Relaxed surfaces of Sb3TeSe3 (I-43m)

Miller indices refer to the conventional cell with roughly a = 11.9 Å. A slab's termination, or an adsorbate's site, needn't be the most stable one. Unless it was free, the lattice is the bulk crystal's, which may come from another functional.

A (100) slab (24 Sb, 24 Se and 8 Te atoms), relaxed in RPBE:
56
Lattice="12.2362 0 0 0 12.2362 0 0 0 23.8041" pbc="T T F"
Se 1.883 1.883 7.129
Se 10.354 10.354 7.129
Te 4.72 4.72 7.173
Te 7.517 7.517 7.173
Sb 4.536 1.816 7.385
Sb 1.816 4.536 7.385
Sb 10.42 7.7 7.385
Sb 7.7 10.42 7.385
Se 7.895 1.409 7.652
Sb 10.568 1.668 7.661
Se 10.827 4.341 7.652
Se 1.409 7.895 7.652
Sb 1.668 10.568 7.661
Se 4.341 10.827 7.652
Se 4.805 1.81 10.096
Se 1.81 4.805 10.096
Se 10.427 7.431 10.096
Se 7.431 10.427 10.096
Te 10.796 1.441 10.446
Sb 7.686 1.481 10.358
Sb 10.755 4.551 10.358
Sb 4.726 4.726 10.387
Sb 7.51 7.51 10.387
Sb 1.481 7.686 10.358
Te 1.441 10.796 10.446
Sb 4.551 10.755 10.358
Se 7.852 4.384 10.624
Se 4.384 7.852 10.624
Se 4.384 4.384 13.18
Se 7.852 7.852 13.18
Te 1.441 1.441 13.358
Sb 4.551 1.481 13.446
Sb 1.481 4.551 13.446
Sb 7.51 4.726 13.417
Sb 4.726 7.51 13.417
Sb 10.755 7.686 13.446
Sb 7.686 10.755 13.446
Te 10.796 10.796 13.358
Se 7.431 1.81 13.708
Se 10.427 4.805 13.708
Se 1.81 7.431 13.708
Se 4.805 10.427 13.708
Sb 1.668 1.668 16.143
Sb 10.568 10.568 16.143
Se 4.341 1.409 16.152
Se 1.409 4.341 16.152
Se 10.827 7.895 16.152
Se 7.895 10.827 16.152
Sb 7.7 1.816 16.419
Sb 10.42 4.536 16.419
Sb 1.816 7.7 16.419
Sb 4.536 10.42 16.419
Te 7.517 4.72 16.631
Te 4.72 7.517 16.631
Se 10.354 1.883 16.675
Se 1.883 10.354 16.675

A (100) slab with H added as an adsorbate (1 H, 24 Sb, 24 Se and 8 Te atoms), relaxed in RPBE with the first 30 atoms held:
57
Lattice="12.2362 0 0 0 12.2362 0 0 0 23.8041" pbc="T T F"
Se 1.883 1.883 5.879
Te 4.72 4.72 5.923
Te 7.517 7.517 5.923
Se 10.354 10.354 5.879
Sb 4.536 1.816 6.135
Sb 1.816 4.536 6.135
Sb 10.42 7.7 6.135
Sb 7.7 10.42 6.135
Se 7.895 1.409 6.402
Sb 10.568 1.668 6.411
Se 10.827 4.341 6.402
Se 1.409 7.895 6.402
Sb 1.668 10.568 6.411
Se 4.341 10.827 6.402
Se 4.805 1.81 8.846
Se 1.81 4.805 8.846
Se 10.427 7.431 8.846
Se 7.431 10.427 8.846
Sb 7.686 1.481 9.108
Sb 10.755 4.551 9.108
Sb 4.726 4.726 9.137
Sb 7.51 7.51 9.137
Sb 1.481 7.686 9.108
Sb 4.551 10.755 9.108
Te 10.796 1.441 9.196
Te 1.441 10.796 9.196
Se 7.852 4.384 9.374
Se 4.384 7.852 9.374
Se 4.384 4.384 11.93
Se 7.852 7.852 11.93
Sb 5.808 11.06 12.177
Te 10.247 11.189 12.203
Sb 1.596 4.212 12.323
Se 1.631 6.991 12.409
Sb 10.424 8.336 12.373
Te 1.742 0.982 12.474
Sb 4.237 7.233 12.477
Se 10.525 4.744 12.562
Sb 7.732 4.81 12.587
Sb 4.797 1.384 12.995
Se 3.51 10.02 13.015
Se 7.684 1.982 13.051
Se 1.812 4.061 14.974
Se 10.26 8.427 14.998
Sb 10.591 11.056 15.014
Sb 1.677 1.424 15.231
Sb 10.624 4.816 15.217
Te 7.83 5.291 15.49
Te 4.499 6.959 15.536
Sb 4.488 10.076 15.506
Se 4.311 0.823 15.641
Sb 7.944 1.894 15.711
Se 10.554 2.247 15.89
Se 8.198 11.489 15.965
Sb 1.835 7.489 16.379
Se 2.314 10.043 16.96
H 2.234 6.94 17.992

A (100) slab with OH added as an adsorbate (1 H, 1 O, 24 Sb, 24 Se and 8 Te atoms), relaxed in RPBE with the first 30 atoms held:
58
Lattice="12.2362 0 0 0 12.2362 0 0 0 23.8041" pbc="T T F"
Se 1.883 1.883 5.879
Te 4.72 4.72 5.923
Te 7.517 7.517 5.923
Se 10.354 10.354 5.879
Sb 4.536 1.816 6.135
Sb 1.816 4.536 6.135
Sb 10.42 7.7 6.135
Sb 7.7 10.42 6.135
Se 7.895 1.409 6.402
Sb 10.568 1.668 6.411
Se 10.827 4.341 6.402
Se 1.409 7.895 6.402
Sb 1.668 10.568 6.411
Se 4.341 10.827 6.402
Se 4.805 1.81 8.846
Se 1.81 4.805 8.846
Se 10.427 7.431 8.846
Se 7.431 10.427 8.846
Sb 7.686 1.481 9.108
Sb 10.755 4.551 9.108
Sb 4.726 4.726 9.137
Sb 7.51 7.51 9.137
Sb 1.481 7.686 9.108
Sb 4.551 10.755 9.108
Te 10.796 1.441 9.196
Te 1.441 10.796 9.196
Se 7.852 4.384 9.374
Se 4.384 7.852 9.374
Se 4.384 4.384 11.93
Se 7.852 7.852 11.93
Te 1.029 2.056 12.202
Sb 1.224 6.396 12.171
Se 5.24 10.617 12.344
Sb 8.053 10.631 12.275
Sb 3.874 1.812 12.37
Sb 5.007 8.006 12.408
Te 11.246 10.498 12.455
Se 7.478 1.731 12.561
Sb 7.406 4.501 12.58
Sb 10.875 7.403 12.927
Se 2.219 8.726 12.976
Se 10.25 4.559 13.053
Se 8.137 10.447 14.92
Sb 1.134 1.679 15.016
Se 3.781 1.924 15.003
Sb 7.428 1.631 15.222
Sb 10.781 10.492 15.21
Te 6.931 4.422 15.484
Sb 2.247 7.791 15.473
Te 5.268 7.828 15.514
Se 11.352 7.875 15.563
Sb 10.327 4.319 15.715
Se 9.995 1.704 15.88
Se 0.739 4.067 15.98
Sb 4.722 10.613 16.111
Se 2.236 10.041 16.832
O 5.472 10.744 17.973
H 4.974 10.176 18.587

A (100) slab with CO added as an adsorbate (1 C, 1 O, 24 Sb, 24 Se and 8 Te atoms), relaxed in RPBE with the first 30 atoms held:
58
Lattice="12.2362 0 0 0 12.2362 0 0 0 23.8041" pbc="T T F"
Se 1.883 1.883 5.879
Te 4.72 4.72 5.923
Te 7.517 7.517 5.923
Se 10.354 10.354 5.879
Sb 4.536 1.816 6.135
Sb 1.816 4.536 6.135
Sb 10.42 7.7 6.135
Sb 7.7 10.42 6.135
Se 7.895 1.409 6.402
Sb 10.568 1.668 6.411
Se 10.827 4.341 6.402
Se 1.409 7.895 6.402
Sb 1.668 10.568 6.411
Se 4.341 10.827 6.402
Se 4.805 1.81 8.846
Se 1.81 4.805 8.846
Se 10.427 7.431 8.846
Se 7.431 10.427 8.846
Sb 7.686 1.481 9.108
Sb 10.755 4.551 9.108
Sb 4.726 4.726 9.137
Sb 7.51 7.51 9.137
Sb 1.481 7.686 9.108
Sb 4.551 10.755 9.108
Te 10.796 1.441 9.196
Te 1.441 10.796 9.196
Se 7.852 4.384 9.374
Se 4.384 7.852 9.374
Se 4.384 4.384 11.93
Se 7.852 7.852 11.93
Te 0.984 2.421 12.12
Sb 3.804 1.767 12.179
Sb 1.358 6.008 12.258
Te 11.154 10.426 12.431
Sb 8.171 10.582 12.364
Se 7.238 1.677 12.541
Sb 4.993 7.904 12.536
Sb 7.221 4.467 12.573
Se 5.08 10.616 12.619
Sb 10.939 6.92 12.955
Se 2.117 8.423 13.053
Se 10.17 4.315 13.228
C 2.444 5.652 14.575
Sb 0.926 1.418 14.81
Se 3.621 1.524 14.842
O 3.193 4.81 14.867
Se 8.206 10.284 14.997
Sb 7.133 1.545 15.202
Sb 10.851 10.248 15.195
Sb 4.688 10.85 15.344
Te 6.796 4.35 15.5
Se 11.379 7.597 15.527
Te 5.213 7.948 15.575
Sb 2.205 7.848 15.73
Se 9.674 1.483 15.914
Sb 10.132 4.051 15.9
Se 2.2 10.566 16.036
Se 0.48 3.479 16.356

A (110) slab (24 Sb, 24 Se and 8 Te atoms), relaxed in r2SCAN+rVV10:
56
Lattice="10.2013 0 0 -3.4004 9.6179 0 0 0 30.6592" pbc="T T F"
Sb 6.925 7.268 6.775
Sb 4.544 8.951 6.775
Se 5.846 4.983 7.295
Se 2.749 7.173 7.295
Te 6.229 8.809 8.999
Se 5.634 1.224 9.132
Se 2.681 3.792 9.135
Se -0.724 5.719 9.132
Sb 7.888 3.64 9.237
Sb 4.214 5.96 9.205
Sb 0.802 8.651 9.237
Sb 4.238 2.383 11.043
Sb 0.834 4.79 11.043
Se 6.228 4.579 11.133
Se 2.241 7.398 11.133
Te 2.353 0.08 11.215
Te -0.709 2.245 11.215
Sb 4.309 6.094 13.121
Te 6.008 8.496 13.057
Se 5.703 1.034 13.244
Se -0.926 5.722 13.244
Sb 7.812 3.516 13.296
Sb 0.711 8.537 13.296
Se 2.609 3.689 13.542
Se 5.969 5.013 15.142
Se 2.736 7.298 15.142
Sb 7.585 7.266 15.224
Sb 4.322 9.573 15.224
Sb 4.184 2.457 15.436
Sb 0.922 4.764 15.436
Se 2.568 0.204 15.518
Se -0.664 2.489 15.518
Se 6.009 8.498 17.117
Se 5.874 0.913 17.416
Sb 7.512 3.728 17.364
Se -1.097 5.843 17.416
Sb 1.011 8.325 17.364
Sb 0.909 1.285 17.538
Te 2.607 3.687 17.602
Te 5.754 4.889 19.444
Te 2.692 7.054 19.444
Se 9.042 2.59 19.526
Se -0.573 9.388 19.526
Sb 7.639 7.192 19.616
Sb 4.235 9.599 19.616
Sb 7.603 3.842 21.422
Sb 1.087 8.449 21.422
Se 6.077 0.911 21.527
Sb 0.814 1.151 21.455
Se -1.167 6.033 21.527
Se 6.082 8.601 21.525
Te 2.828 4 21.66
Se 2.446 0.174 23.364
Se -0.652 2.364 23.364
Sb 3.524 2.459 23.884
Sb 1.143 4.142 23.884

A (100) slab (24 Sb, 24 Se and 8 Te atoms), relaxed in r2SCAN+rVV10:
56
Lattice="11.7795 0 0 0 11.7795 0 0 0 23.3818" pbc="T T F"
Se 1.727 1.727 7.074
Te 4.571 4.571 7.096
Te 7.208 7.208 7.096
Se 10.052 10.052 7.074
Sb 4.37 1.643 7.222
Sb 1.643 4.37 7.222
Sb 10.136 7.41 7.222
Sb 7.41 10.136 7.222
Se 7.572 1.362 7.555
Sb 10.228 1.552 7.58
Se 10.417 4.207 7.555
Se 1.362 7.572 7.555
Sb 1.552 10.228 7.58
Se 4.207 10.417 7.555
Se 4.538 1.709 9.929
Se 1.709 4.538 9.929
Se 10.071 7.242 9.929
Se 7.242 10.071 9.929
Sb 4.557 4.557 10.074
Sb 7.222 7.222 10.074
Te 10.435 1.345 10.35
Sb 7.383 1.394 10.283
Sb 10.386 4.397 10.283
Sb 1.394 7.383 10.283
Te 1.345 10.435 10.35
Sb 4.397 10.386 10.283
Se 7.568 4.211 10.394
Se 4.211 7.568 10.394
Te 1.345 1.345 13.032
Se 4.211 4.211 12.988
Se 7.568 7.568 12.988
Te 10.435 10.435 13.032
Sb 4.397 1.394 13.099
Sb 1.394 4.397 13.099
Sb 10.386 7.383 13.099
Sb 7.383 10.386 13.099
Sb 7.222 4.557 13.308
Sb 4.557 7.222 13.308
Se 7.242 1.709 13.453
Se 10.071 4.538 13.453
Se 1.709 7.242 13.453
Se 4.538 10.071 13.453
Se 4.207 1.362 15.827
Sb 1.552 1.552 15.802
Se 1.362 4.207 15.827
Se 10.417 7.572 15.827
Sb 10.228 10.228 15.802
Se 7.572 10.417 15.827
Sb 7.41 1.643 16.16
Sb 10.136 4.37 16.16
Sb 1.643 7.41 16.16
Sb 4.37 10.136 16.16
Se 10.052 1.727 16.308
Te 7.208 4.571 16.286
Te 4.571 7.208 16.286
Se 1.727 10.052 16.308

A (110) slab with Sb4Se12 beyond the crystal's formula (40 Sb, 48 Se and 12 Te atoms), relaxed in r2SCAN+rVV10:
100
Lattice="11.7795 0 0 0 16.6587 0 0 0 30.9387" pbc="T T F"
Se 7.08 6.356 7.246
Se 7.08 10.302 7.246
Sb 7.246 8.329 8.937
Te 4.695 0 8.992
Sb 7.267 4.492 9.035
Te 10.243 8.329 9.026
Sb 7.267 12.166 9.035
Sb 1.802 0 9.261
Se 4.513 4.174 9.254
Se 10.254 4.28 9.283
Se 10.254 12.378 9.283
Se 4.513 12.484 9.254
Se 10.476 0 9.439
Se 4.248 8.329 9.39
Se 1.796 2.064 10.88
Se 1.796 14.595 10.88
Sb 4.442 2.22 11.008
Sb 10.193 6.159 11.014
Sb 10.193 10.5 11.014
Sb 4.442 14.439 11.008
Sb 10.369 2.007 11.218
Se 7.381 6.08 11.182
Sb 4.265 6.398 11.238
Sb 4.265 10.26 11.238
Se 7.381 10.579 11.182
Sb 10.369 14.652 11.218
Se 7.693 1.942 11.331
Se 7.693 14.716 11.331
Se 1.522 6.384 11.459
Se 1.522 10.275 11.459
Sb 1.539 8.329 13.247
Sb 7.673 0 13.25
Se 4.175 4.07 13.332
Se 4.175 12.588 13.332
Se 10.092 4.174 13.44
Se 10.092 12.485 13.44
Se 4.483 0 13.497
Te 10.517 0 13.475
Sb 1.581 4.03 13.52
Sb 7.509 4.093 13.486
Te 4.509 8.329 13.481
Se 10.237 8.329 13.496
Sb 1.581 12.629 13.52
Sb 7.509 12.565 13.486
Te 1.447 1.868 15.469
Sb 4.415 1.879 15.469
Se 7.435 2.133 15.469
Se 1.505 5.877 15.469
Te 7.253 6.306 15.469
Sb 10.153 6.37 15.469
Sb 10.153 10.289 15.469
Te 7.253 10.353 15.469
Se 1.505 10.781 15.469
Se 7.435 14.526 15.469
Te 1.447 14.791 15.469
Sb 4.415 14.78 15.469
Se 4.483 0 17.442
Sb 1.581 4.03 17.419
Se 10.237 8.329 17.443
Sb 1.581 12.629 17.419
Te 10.517 0 17.463
Sb 7.509 4.093 17.453
Se 10.092 4.174 17.499
Te 4.509 8.329 17.458
Se 10.092 12.485 17.499
Sb 7.509 12.565 17.453
Se 4.175 4.07 17.607
Se 4.175 12.588 17.607
Sb 7.673 0 17.689
Sb 1.539 8.329 17.692
Se 1.522 6.384 19.479
Se 1.522 10.275 19.479
Se 7.693 1.942 19.608
Se 7.693 14.716 19.608
Sb 10.369 2.007 19.72
Sb 4.265 6.398 19.701
Sb 4.265 10.26 19.701
Sb 10.369 14.652 19.72
Se 7.381 6.08 19.756
Se 7.381 10.579 19.756
Sb 4.442 2.22 19.931
Sb 10.193 6.159 19.925
Sb 10.193 10.5 19.925
Sb 4.442 14.439 19.931
Se 1.796 2.064 20.059
Se 1.796 14.595 20.059
Se 10.476 0 21.499
Se 4.248 8.329 21.549
Sb 1.802 0 21.677
Se 4.513 4.174 21.685
Se 10.254 4.28 21.656
Se 10.254 12.378 21.656
Se 4.513 12.484 21.685
Te 4.695 0 21.946
Sb 7.267 4.492 21.903
Te 10.243 8.329 21.913
Sb 7.267 12.166 21.903
Sb 7.246 8.329 22.002
Se 7.08 6.356 23.692
Se 7.08 10.302 23.692

A (110) slab with Sb4Se10 beyond the crystal's formula (40 Sb, 46 Se and 12 Te atoms), relaxed in r2SCAN+rVV10:
98
Lattice="11.7795 0 0 0 16.6587 0 0 0 30.9387" pbc="T T F"
Se 7.417 10.362 7.282
Se 7.23 6.391 7.358
Sb 7.515 8.405 8.986
Sb 7.512 12.187 9.121
Te 4.663 16.53 9.114
Sb 7.436 4.64 9.249
Te 10.447 8.334 9.169
Se 10.015 4.31 9.319
Se 4.382 8.541 9.417
Se 4.5 12.378 9.376
Se 10.296 12.394 9.373
Sb 1.678 16.577 9.386
Se 10.461 16.573 9.517
Se 1.735 2.034 10.934
Sb 4.354 6.522 11.109
Sb 4.475 14.422 11.111
Se 1.699 14.598 11.076
Sb 10.308 6.227 11.243
Sb 4.43 10.413 11.238
Sb 10.36 10.472 11.196
Se 7.45 10.57 11.235
Sb 4.456 1.91 11.261
Sb 10.376 1.894 11.335
Se 7.404 6.271 11.337
Sb 10.41 14.589 11.313
Se 7.629 1.899 11.398
Se 1.477 6.356 11.443
Se 7.606 14.65 11.42
Se 1.549 10.329 11.502
Se 4.489 0.151 13.163
Sb 1.508 8.303 13.224
Sb 7.562 16.637 13.27
Se 4.208 4.004 13.427
Te 4.521 8.05 13.412
Se 10.258 8.287 13.434
Te 10.461 0.008 13.535
Sb 1.482 4.01 13.516
Sb 7.41 4.141 13.468
Se 10.109 4.157 13.467
Sb 7.344 12.532 13.489
Se 10.097 12.454 13.522
Sb 1.35 12.566 13.521
Se 4.173 12.625 13.562
Te 1.384 1.863 15.469
Sb 4.372 2.108 15.469
Se 7.324 2.218 15.469
Se 1.441 5.845 15.469
Te 7.244 6.309 15.469
Sb 10.156 6.256 15.469
Te 7.164 10.293 15.469
Sb 10.063 10.353 15.469
Se 1.389 10.728 15.469
Se 7.258 14.434 15.469
Sb 4.199 14.499 15.469
Te 1.287 14.745 15.469
Te 10.461 0.008 17.404
Sb 1.482 4.01 17.423
Sb 7.344 12.532 17.449
Se 10.097 12.454 17.417
Sb 1.35 12.566 17.418
Se 4.173 12.625 17.376
Se 4.208 4.004 17.511
Sb 7.41 4.141 17.47
Se 10.109 4.157 17.471
Te 4.521 8.05 17.526
Se 10.258 8.287 17.505
Sb 1.508 8.303 17.714
Sb 7.562 16.637 17.669
Se 4.489 0.151 17.776
Se 1.549 10.329 19.436
Se 7.629 1.899 19.541
Se 1.477 6.356 19.496
Se 7.606 14.65 19.519
Sb 10.376 1.894 19.604
Se 7.404 6.271 19.602
Sb 10.41 14.589 19.626
Sb 4.456 1.91 19.677
Sb 10.308 6.227 19.696
Sb 4.43 10.413 19.701
Sb 10.36 10.472 19.743
Se 7.45 10.57 19.703
Sb 4.354 6.522 19.83
Sb 4.475 14.422 19.827
Se 1.699 14.598 19.862
Se 1.735 2.034 20.005
Se 10.461 16.573 21.422
Se 4.382 8.541 21.522
Se 10.015 4.31 21.62
Se 4.5 12.378 21.562
Se 10.296 12.394 21.565
Sb 1.678 16.577 21.552
Sb 7.436 4.64 21.69
Te 10.447 8.334 21.769
Sb 7.512 12.187 21.818
Te 4.663 16.53 21.825
Sb 7.515 8.405 21.953
Se 7.23 6.391 23.581
Se 7.417 10.362 23.657

A (110) slab with Se2 beyond the crystal's formula (18 Sb, 20 Se and 6 Te atoms), relaxed in r2SCAN+rVV10:
44
Lattice="10.2013 0 0 -3.4004 9.6179 0 0 0 27.444" pbc="T T F"
Se 5.569 1.275 7.507
Se -0.655 5.675 7.507
Se 2.651 3.749 7.651
Sb 7.839 3.754 7.69
Sb 0.926 8.642 7.69
Te 9.333 2.175 9.447
Sb 4.077 2.423 9.375
Sb 0.925 4.652 9.375
Te -1.06 9.524 9.447
Se 6.135 4.605 9.565
Se 2.297 7.319 9.565
Te 5.996 8.479 11.538
Sb 7.627 3.539 11.56
Sb 0.794 8.371 11.56
Se 5.729 0.939 11.699
Se -1.024 5.714 11.699
Sb 4.351 6.153 11.734
Se 2.519 3.562 11.848
Se 5.911 4.902 13.558
Se 2.651 7.207 13.558
Sb 4.207 2.363 13.704
Sb 0.826 4.754 13.704
Sb 7.607 7.172 13.74
Sb 4.226 9.563 13.74
Se 2.511 0.093 13.886
Se -0.75 2.398 13.886
Se 5.919 8.371 15.596
Se 5.777 0.905 15.745
Sb 0.95 1.344 15.71
Se -1.072 5.748 15.745
Sb 7.595 3.562 15.884
Te 2.595 3.67 15.906
Sb 0.826 8.348 15.884
Se 9.098 2.51 17.879
Se -0.666 9.414 17.879
Te 5.741 4.715 17.997
Te 2.532 6.984 17.997
Sb 7.478 7.232 18.069
Sb 4.325 9.461 18.069
Sb 7.727 3.833 19.754
Sb 1.038 8.563 19.754
Se 6.051 8.558 19.793
Se 6.146 0.867 19.937
Se -1.232 6.083 19.937

A (110) slab with Sb4Se10 beyond the crystal's formula (46 Sb, 52 Se and 14 Te atoms), relaxed in r2SCAN+rVV10:
112
Lattice="11.7795 0 0 0 16.6587 0 0 0 30.9387" pbc="T T F"
Te 1.263 6.068 6.789
Se 1.288 2.028 7.161
Sb 4.01 6.446 7.156
Se 7.424 6.292 7.266
Se 7.284 10.279 7.275
Se 1.31 14.813 7.35
Se 4.204 4.312 8.701
Sb 1.482 4.061 8.751
Sb 1.491 0.167 8.982
Sb 7.469 8.311 8.965
Te 4.548 0.092 9.127
Sb 7.498 4.501 9.145
Te 10.405 8.305 9.115
Sb 7.483 12.061 9.149
Se 4.282 8.158 9.205
Se 10.11 12.316 9.232
Se 4.223 12.753 9.218
Sb 1.594 12.994 9.173
Se 10.151 4.226 9.321
Se 10.362 0.034 9.476
Sb 4.335 6.35 11.137
Sb 4.484 14.67 11.11
Sb 4.423 2.109 11.172
Se 7.431 6.132 11.223
Sb 10.336 6.214 11.175
Sb 10.334 10.427 11.175
Se 7.454 10.458 11.262
Se 1.621 14.571 11.301
Sb 10.34 14.701 11.283
Se 7.612 1.908 11.447
Sb 10.354 1.896 11.379
Se 1.724 2.088 11.417
Se 1.518 6.301 11.366
Se 1.545 10.303 11.375
Sb 4.318 10.496 11.425
Se 7.528 14.679 11.399
Se 4.534 0.131 13.277
Sb 1.478 8.22 13.294
Te 4.564 8.266 13.289
Sb 7.498 16.623 13.288
Sb 1.581 3.977 13.395
Se 10.336 8.313 13.382
Se 4.237 12.342 13.38
Se 4.23 4.165 13.542
Sb 7.475 4.159 13.525
Se 10.147 4.197 13.508
Sb 1.542 12.427 13.466
Se 10.131 12.425 13.468
Sb 7.447 12.483 13.51
Te 10.5 16.564 13.513
Te 1.426 1.892 15.469
Sb 4.35 2.168 15.469
Se 7.397 2.211 15.469
Se 1.374 6.195 15.469
Sb 10.29 6.245 15.469
Te 7.251 6.341 15.469
Te 7.272 10.264 15.469
Sb 10.222 10.361 15.469
Se 1.445 10.487 15.469
Se 7.447 14.403 15.469
Te 1.522 14.637 15.469
Sb 4.399 14.859 15.469
Se 4.23 4.165 17.396
Sb 7.475 4.159 17.414
Se 10.147 4.197 17.43
Sb 7.447 12.483 17.428
Te 10.5 16.564 17.426
Sb 1.581 3.977 17.544
Sb 1.542 12.427 17.473
Se 10.131 12.425 17.471
Sb 1.478 8.22 17.644
Te 4.564 8.266 17.649
Se 10.336 8.313 17.557
Se 4.237 12.342 17.558
Se 4.534 0.131 17.662
Sb 7.498 16.623 17.651
Se 7.612 1.908 19.492
Se 1.724 2.088 19.522
Sb 4.318 10.496 19.513
Se 7.528 14.679 19.54
Sb 10.354 1.896 19.559
Se 1.518 6.301 19.572
Se 1.545 10.303 19.564
Se 1.621 14.571 19.637
Se 7.431 6.132 19.716
Se 7.454 10.458 19.676
Sb 10.34 14.701 19.656
Sb 4.423 2.109 19.766
Sb 10.336 6.214 19.764
Sb 4.335 6.35 19.802
Sb 10.334 10.427 19.763
Sb 4.484 14.67 19.828
Se 10.362 0.034 21.462
Se 10.151 4.226 21.618
Se 4.282 8.158 21.733
Se 10.11 12.316 21.707
Se 4.223 12.753 21.72
Te 4.548 0.092 21.812
Sb 7.498 4.501 21.794
Te 10.405 8.305 21.824
Sb 7.483 12.061 21.79
Sb 1.594 12.994 21.766
Sb 1.491 0.167 21.957
Sb 7.469 8.311 21.973
Sb 1.482 4.061 22.188
Se 4.204 4.312 22.237
Se 1.31 14.813 23.589
Se 7.424 6.292 23.673
Se 7.284 10.279 23.663
Se 1.288 2.028 23.778
Sb 4.01 6.446 23.783
Te 1.263 6.068 24.15

A (110) slab with Sb4Se8 beyond the crystal's formula (22 Sb, 26 Se and 6 Te atoms), relaxed in r2SCAN+rVV10:
54
Lattice="10.2013 0 0 -3.4004 9.6179 0 0 0 30.9387" pbc="T T F"
Se 9.374 2.254 7.311
Se -0.999 9.589 7.311
Sb 0.891 1.261 8.987
Te 2.628 3.716 9.146
Sb 8.052 3.469 9.17
Sb 0.587 8.748 9.17
Se 5.716 1.143 9.255
Se -0.828 5.77 9.255
Se 5.968 8.441 9.447
Sb 4.291 2.44 11.174
Sb 0.87 4.859 11.174
Se 2.669 0.066 11.28
Se -0.828 2.539 11.28
Sb 7.524 7.294 11.286
Sb 4.369 9.525 11.286
Se 5.925 4.989 11.401
Se 2.729 7.249 11.401
Sb 4.29 6.067 13.278
Se 2.563 3.624 13.395
Se 5.815 1.047 13.492
Sb 7.692 3.67 13.496
Se -0.951 5.831 13.492
Sb 0.896 8.475 13.496
Te 6.034 8.534 13.474
Sb 4.174 2.33 15.469
Te 9.387 2.257 15.469
Sb 0.805 4.712 15.469
Se 6.034 4.713 15.469
Se 2.432 7.26 15.469
Te -1.001 9.602 15.469
Se 5.815 1.047 17.446
Sb 7.692 3.67 17.443
Se -0.951 5.831 17.446
Sb 0.896 8.475 17.443
Se 2.563 3.624 17.544
Te 6.034 8.534 17.465
Sb 4.29 6.067 17.66
Se 5.925 4.989 19.538
Se 2.729 7.249 19.538
Se 2.669 0.066 19.658
Se -0.828 2.539 19.658
Sb 7.524 7.294 19.652
Sb 4.369 9.525 19.652
Sb 4.291 2.44 19.764
Sb 0.87 4.859 19.764
Se 5.968 8.441 21.492
Se 5.716 1.143 21.684
Se -0.828 5.77 21.684
Sb 8.052 3.469 21.768
Te 2.628 3.716 21.792
Sb 0.587 8.748 21.768
Sb 0.891 1.261 21.952
Se 9.374 2.254 23.628
Se -0.999 9.589 23.628

A (110) slab with Se2 beyond the crystal's formula (18 Sb, 20 Se and 6 Te atoms), relaxed in r2SCAN+rVV10:
44
Lattice="10.2013 0 0 -3.4004 9.6179 0 0 0 27.152" pbc="T T F"
Te 5.92 8.717 7.242
Sb 4.519 6.236 7.38
Se 2.856 3.422 7.506
Se 5.966 1.33 7.631
Se 6.238 5.057 8.968
Se 2.671 7.067 9.034
Sb 1.262 4.786 9.059
Sb 7.616 0.191 9.3
Sb 4.392 2.449 9.399
Sb -2.56 7.272 9.506
Se 9.317 2.305 9.627
Se 2.626 0.314 9.684
Sb 0.859 1.382 11.38
Se 6.092 8.282 11.364
Te 2.23 3.934 11.528
Se -1.121 5.899 11.47
Sb 7.403 3.655 11.615
Sb 0.819 8.328 11.572
Se 5.877 0.996 11.709
Se 8.89 2.615 13.576
Te 5.605 4.87 13.576
Te 2.554 7.025 13.576
Sb 7.529 7.118 13.576
Se -0.634 9.354 13.576
Sb 4.039 9.487 13.576
Se 5.877 0.996 15.443
Sb 7.403 3.655 15.537
Te 2.23 3.934 15.624
Sb 0.819 8.328 15.58
Se -1.121 5.899 15.682
Sb 0.859 1.382 15.772
Se 6.092 8.282 15.788
Se 2.626 0.314 17.468
Se 9.317 2.305 17.525
Sb -2.56 7.272 17.646
Sb 4.392 2.449 17.753
Sb 7.616 0.191 17.852
Sb 1.262 4.786 18.093
Se 2.671 7.067 18.118
Se 6.238 5.057 18.184
Se 5.966 1.33 19.521
Se 2.856 3.422 19.646
Sb 4.519 6.236 19.772
Te 5.92 8.717 19.91
